Relaxed point defects in BiCuS2 (Pnma)

Each is one defect in a periodic cell, named by the atoms that it adds and removes. Nearby atoms may have rearranged, and its site needn't be the most stable one. Unless it was free, the lattice is the bulk crystal's, which may come from another functional.

Cu in place of one Bi atom (Bi15Cu17S32, charge -1, atomic moments summing to 0.9 μB), loosely relaxed in r2SCAN:
64
Lattice="6.2214 -7.8235 0 6.2214 7.8235 0 0 0 14.4635" pbc="T T T"
Bi 7.69 -3.076 0.926
Bi 7.66 0.987 0.927
Bi 7.684 5.05 0.927
S 3.998 0.99 1.356
S 10.201 0.997 1.44
S 4.017 -2.876 1.459
S 4.021 4.86 1.465
Cu 1.881 1.001 1.998
Cu 4.725 -4.854 2.465
Cu 10.943 -0.953 2.464
Cu 4.784 -0.881 2.463
Cu 4.783 2.881 2.463
S 7.007 -4.969 2.567
S 7.051 -1.016 2.598
S 0.786 -0.861 2.56
S 7.051 2.984 2.6
S 3.907 -4.887 4.627
S 3.914 -0.973 4.609
S 10.131 -0.967 4.628
S 3.911 2.943 4.609
Cu 7.835 -4.856 4.703
Cu 7.844 -0.953 4.747
Cu 1.615 -0.95 4.699
Cu 7.841 2.966 4.749
S 7.133 -2.925 5.816
S 0.917 0.995 5.82
S 7.109 0.994 5.796
S 7.133 4.919 5.812
Bi 4.595 -2.923 6.319
Bi 4.575 0.988 6.306
Bi 10.82 0.986 6.333
Bi 4.594 4.894 6.32
Bi 7.859 -0.978 8.137
Bi 7.858 2.921 8.138
Bi 7.873 -4.905 8.164
Bi 1.651 -0.977 8.164
S 5.332 -4.901 8.669
S 5.319 -0.996 8.655
S 11.553 -1.003 8.666
S 5.319 2.917 8.655
Cu 4.61 -2.961 9.742
Cu 4.602 0.948 9.733
Cu 10.829 0.947 9.716
Cu 4.608 4.857 9.741
S 8.543 -2.923 9.839
S 8.541 0.971 9.844
S 8.544 4.868 9.841
S 2.316 0.971 9.885
S 5.431 -2.926 11.889
S 5.433 0.971 11.879
S 11.659 0.973 11.865
S 5.429 4.875 11.888
Cu 7.719 -2.969 11.986
Cu 7.717 0.945 12
Cu 7.718 4.859 11.987
Cu 1.491 0.952 12.081
S 2.177 -1.018 13.035
S 8.426 -0.996 13.043
S 8.431 2.911 13.04
S 8.387 -4.888 13.053
Bi 4.749 -4.902 13.566
Bi 10.965 -0.978 13.566
Bi 4.674 -0.944 13.605
Bi 4.662 2.889 13.603

Bi in place of one S atom (Bi17Cu16S31, charge -1), loosely relaxed in r2SCAN:
64
Lattice="6.2214 -7.8235 0 6.2214 7.8235 0 0 0 14.4635" pbc="T T T"
Bi 7.589 4.945 0.847
Bi 7.677 -2.901 0.878
Bi 7.589 0.946 0.852
Bi 1.459 0.956 0.864
S 4.067 0.981 1.331
S 4.064 4.911 1.333
S 3.892 -2.901 1.412
S 10.118 0.98 1.425
Cu 4.713 -0.96 2.438
Cu 10.941 -0.946 2.439
Cu 4.709 2.958 2.428
Cu 4.246 -4.859 2.487
S 7.024 2.943 2.548
S 6.988 -0.958 2.606
S 6.994 6.84 2.605
Bi 6.851 -4.885 2.818
S 3.911 -0.98 4.611
S 10.133 -0.961 4.61
S 3.961 2.94 4.622
Cu 1.626 -0.962 4.728
Cu 7.847 -0.948 4.728
S 10.068 2.937 4.734
Cu 7.786 2.955 4.729
Cu 7.997 -4.866 5.202
S 7.119 0.981 5.794
S 7.123 4.909 5.795
S 7.143 -2.856 5.897
S 0.929 0.923 5.902
Bi 4.597 0.977 6.318
Bi 4.597 4.91 6.316
Bi 4.588 -2.897 6.376
Bi 10.816 0.96 6.377
Bi 1.674 -0.991 8.125
Bi 7.899 -0.977 8.124
Bi 7.89 2.926 8.084
Bi 7.925 -4.904 8.228
S 5.361 -4.899 8.649
S 5.345 2.925 8.622
S 5.359 -0.989 8.663
S 11.578 -0.989 8.659
Cu 4.617 -2.963 9.725
Cu 4.623 0.961 9.69
Cu 10.844 0.96 9.722
Cu 4.618 4.864 9.69
S 8.564 1.017 9.807
S 8.558 4.846 9.804
S 8.565 -2.906 9.862
S 2.348 0.935 9.868
S 5.47 0.98 11.826
S 5.465 4.875 11.826
S 5.466 -6.785 11.856
S 5.476 -3.002 11.856
Cu 7.753 1.019 11.948
Cu 7.746 4.808 11.944
Cu 7.756 -2.922 12.016
Cu 1.522 0.927 12.015
S 2.296 -1.067 12.893
S 8.526 -0.908 12.897
S 8.456 -4.901 13.01
S 8.432 2.926 13.094
Bi 4.785 -1.004 13.484
Bi 11.01 -0.971 13.486
Bi 4.744 2.926 13.573
Bi 4.752 -4.897 13.654

Bi in place of one Cu atom (Bi17Cu15S32, charge +2), relaxed in r2SCAN:
64
Lattice="6.2214 -7.8235 0 6.2214 7.8235 0 0 0 14.4635" pbc="T T T"
Bi 7.746 0.934 0.81
Bi 7.743 4.952 0.809
Bi 7.604 -2.889 0.858
Bi 1.378 0.956 0.855
S 10.17 -2.65 1.282
S 3.95 0.703 1.275
S 4.037 -2.962 1.373
S 10.26 1.022 1.374
Cu 4.811 -4.873 2.429
Cu 4.733 -1.092 2.529
Cu 10.96 -0.838 2.523
S 7.109 -4.882 2.596
S 0.799 -0.974 2.582
S 7.016 -0.965 2.586
S 7.17 2.94 2.622
Bi 4.498 2.937 2.694
S 3.916 -4.88 4.569
S 10.119 -0.998 4.646
S 3.893 -0.941 4.649
Cu 1.612 -0.943 4.748
Cu 7.838 -0.95 4.748
Cu 7.61 -4.859 4.826
Cu 7.864 2.961 4.809
S 3.651 2.938 5.196
S 7.042 -2.874 5.811
S 0.819 0.96 5.812
S 7.144 0.987 5.833
S 7.144 4.916 5.831
Bi 4.522 -2.942 6.298
Bi 10.741 1.007 6.296
Bi 4.664 0.831 6.561
Bi 4.664 5.056 6.556
Bi 7.834 -4.895 8.109
Bi 1.695 -0.961 8.161
Bi 7.919 -1.005 8.156
Bi 7.899 2.93 8.159
S 5.307 -4.897 8.611
S 5.38 -1.007 8.694
S 11.603 -0.974 8.705
S 5.368 2.918 8.677
Cu 4.608 -2.97 9.662
Cu 4.61 0.951 9.7
Cu 10.824 0.98 9.655
Cu 4.609 4.86 9.696
S 8.559 -2.96 9.835
S 2.341 -2.921 9.837
S 2.339 0.997 9.836
S 8.559 0.959 9.835
S 5.457 -6.822 11.778
S 5.458 -2.964 11.783
S 5.449 0.965 11.824
S 5.45 4.892 11.82
Cu 7.725 -2.966 11.974
Cu 1.504 0.957 11.975
Cu 7.725 0.952 11.967
Cu 7.725 4.861 11.969
S 8.441 -4.904 13.04
S 2.213 -1.008 13.026
S 8.435 -0.977 13.026
S 8.442 2.917 13.014
Bi 4.765 2.931 13.422
Bi 4.765 -4.896 13.483
Bi 4.776 -1.045 13.462
Bi 10.999 -0.923 13.455

Bi in place of one Cu atom (Bi17Cu15S32, charge +1, atomic moments summing to 0.7 μB), loosely relaxed in r2SCAN:
64
Lattice="6.2214 -7.8235 0 6.2214 7.8235 0 0 0 14.4635" pbc="T T T"
Bi 7.561 -2.894 0.833
Bi 7.69 0.935 0.798
Bi 1.352 0.964 0.836
Bi 7.69 4.958 0.799
S 3.994 0.743 1.249
S 10.214 -2.68 1.254
S 4.033 -2.956 1.354
S 10.25 1.021 1.357
Cu 4.804 -4.867 2.42
Cu 4.726 -1.069 2.508
Cu 10.949 -0.844 2.509
S 7.105 -4.882 2.604
S 0.791 -0.964 2.591
S 7.01 -0.972 2.589
S 7.136 2.938 2.643
Bi 4.502 2.929 2.67
S 3.916 -4.879 4.562
S 10.122 -1.01 4.638
S 3.9 -0.931 4.638
Cu 7.841 -0.951 4.741
Cu 1.618 -0.944 4.744
Cu 7.622 -4.861 4.826
Cu 7.868 2.957 4.811
S 3.66 2.931 5.208
S 7.049 -2.876 5.815
S 0.826 0.958 5.818
S 7.156 4.915 5.845
S 7.154 0.98 5.851
Bi 4.519 -2.936 6.288
Bi 10.738 1.005 6.287
Bi 4.671 0.831 6.555
Bi 4.667 5.049 6.553
Bi 7.833 -4.897 8.106
Bi 1.705 -0.964 8.171
Bi 7.917 -1.008 8.169
Bi 7.907 2.928 8.169
S 5.297 -4.898 8.587
S 5.377 -1.007 8.681
S 11.605 -0.966 8.7
S 5.371 2.915 8.668
Cu 4.607 -2.973 9.656
Cu 4.604 0.951 9.693
Cu 10.814 0.984 9.653
Cu 4.607 4.859 9.688
S 8.558 -2.968 9.84
S 2.335 1.002 9.842
S 2.343 -2.922 9.857
S 8.551 0.955 9.853
S 5.463 -6.805 11.761
S 5.454 -2.975 11.77
S 5.445 0.955 11.811
S 5.441 4.895 11.808
Cu 7.721 -2.964 11.982
Cu 1.509 0.963 11.986
Cu 7.719 0.953 11.992
Cu 7.715 4.858 11.99
S 2.211 -1.008 13.045
S 8.435 2.92 13.043
S 8.442 -4.897 13.06
S 8.432 -0.978 13.052
Bi 4.81 2.922 13.434
Bi 4.804 -4.899 13.52
Bi 4.812 -1.057 13.485
Bi 11.033 -0.913 13.469
